Relaxed surfaces of ZrO2 (P42/nmc)

Miller indices refer to the conventional cell with roughly a = 3.6 Å, c = 5.2 Å. A slab's termination, or an adsorbate's site, needn't be the most stable one. Unless it was free, the lattice is the bulk crystal's, which may come from another functional.

A (212) slab (32 O and 16 Zr atoms), relaxed in r2SCAN:
48
Lattice="6.3486 0 0 -2.043 7.7896 0 0 0 26.9475" pbc="T T F"
O -1.566 6.254 7.724
O 2.201 4.67 8.318
Zr 2.984 6.479 8.502
O 0.941 6.967 8.981
O 4.961 3.356 9.068
Zr -0.409 5.423 9.177
Zr 2.99 3.551 9.835
O 1.909 1.762 9.866
O 5.079 0.224 9.956
O 3.982 5.566 10.051
O 0.685 4.069 10.404
Zr -0.234 2.206 10.509
Zr 3.089 0.341 10.806
O 4.168 2.212 11.219
O -0.176 6.376 11.171
O 0.416 0.693 11.833
O 2.72 4.232 11.777
Zr 4.077 6.604 11.895
O 2.066 6.753 12.431
Zr 0.843 4.813 12.456
O -0.102 2.978 12.555
O 2.73 1.119 12.906
O 4.896 5.06 12.971
Zr 3.872 3.086 13.183
Zr 0.873 1.488 13.765
O 2.014 3.456 14.041
O 4.154 7.305 13.977
O 4.846 1.596 14.393
O 0.636 5.611 14.517
Zr 1.859 7.551 14.492
O 4.329 3.881 15.115
Zr -1.376 5.761 15.053
O 2.025 0.343 15.17
O 0.577 2.363 15.729
O 2.877 5.989 15.777
Zr 1.656 4.234 16.142
Zr 4.978 2.369 16.438
O 4.06 0.505 16.543
O -1.281 6.798 16.897
O -0.334 4.351 16.991
Zr 1.754 1.024 17.112
O 2.836 2.813 17.081
Zr 3.111 6.941 17.77
O -0.217 1.218 17.879
O 1.761 5.397 17.966
Zr -0.283 5.885 18.446
O 0.5 7.694 18.629
O 4.268 6.11 19.224

A (212) slab (48 O and 24 Zr atoms), relaxed in r2SCAN:
72
Lattice="6.3486 0 0 -2.043 7.7896 0 0 0 32.4325" pbc="T T F"
O -1.53 6.382 7.721
O 2.341 4.76 8.244
Zr 2.988 6.637 8.433
O 0.968 6.976 9.09
O 4.937 3.557 9.169
Zr -0.497 5.523 9.22
O 5.022 0.592 9.632
Zr 2.934 3.701 9.85
O 1.906 1.849 9.926
O 3.901 5.817 10.053
O 0.774 4.168 10.309
Zr -0.217 2.241 10.476
Zr 3.162 0.442 10.805
O -0.217 6.398 11.238
O 4.155 2.307 11.284
O 0.22 0.666 11.817
O 2.79 4.428 11.841
Zr 4.093 6.499 12.039
O 2.105 6.917 12.337
Zr 0.829 4.936 12.36
O 0.039 3.021 12.484
O 2.641 1.086 12.913
O 4.965 5.005 13.123
Zr 3.909 3.126 13.196
Zr 0.822 1.474 13.741
O 2.064 3.34 14.082
O 4.199 7.307 14.056
O 4.855 1.69 14.291
O 0.777 5.691 14.302
Zr 1.92 7.607 14.512
Zr -1.13 5.883 15.228
O 2.076 0.137 15.306
O 4.234 4.037 15.335
O 0.572 2.161 15.806
O 2.764 6.154 15.839
Zr 1.949 4.28 15.908
Zr 5.058 2.553 16.524
O 4.243 0.679 16.593
O 0.086 4.672 16.626
O 2.773 2.796 17.097
O -1.417 6.696 17.127
Zr 1.789 0.95 17.204
Zr 3.044 7.016 17.921
O -0.119 1.143 18.13
O 2.152 5.143 18.141
O 4.943 3.493 18.351
O 0.765 7.316 18.376
Zr -0.164 5.359 18.692
Zr 3.098 3.707 19.237
O 2.043 1.828 19.309
O 4.366 5.747 19.519
O 0.62 3.812 19.949
Zr -0.171 1.897 20.073
O 2.859 7.706 20.096
Zr 2.914 0.334 20.393
O 4.217 2.405 20.592
O 0.439 6.167 20.615
O 2.852 4.526 21.148
O 0.875 0.435 21.195
Zr 3.845 6.391 21.628
Zr 0.876 4.592 21.957
O -0.115 2.665 22.123
O 3.106 1.016 22.38
O -1.248 4.984 22.507
Zr 4.073 3.132 22.583
O 1.985 6.241 22.801
Zr 1.156 1.31 23.212
O 2.07 3.276 23.263
O 3.996 7.646 23.342
Zr 4.02 0.196 24
O 4.666 2.074 24.188
O 2.188 0.451 24.712
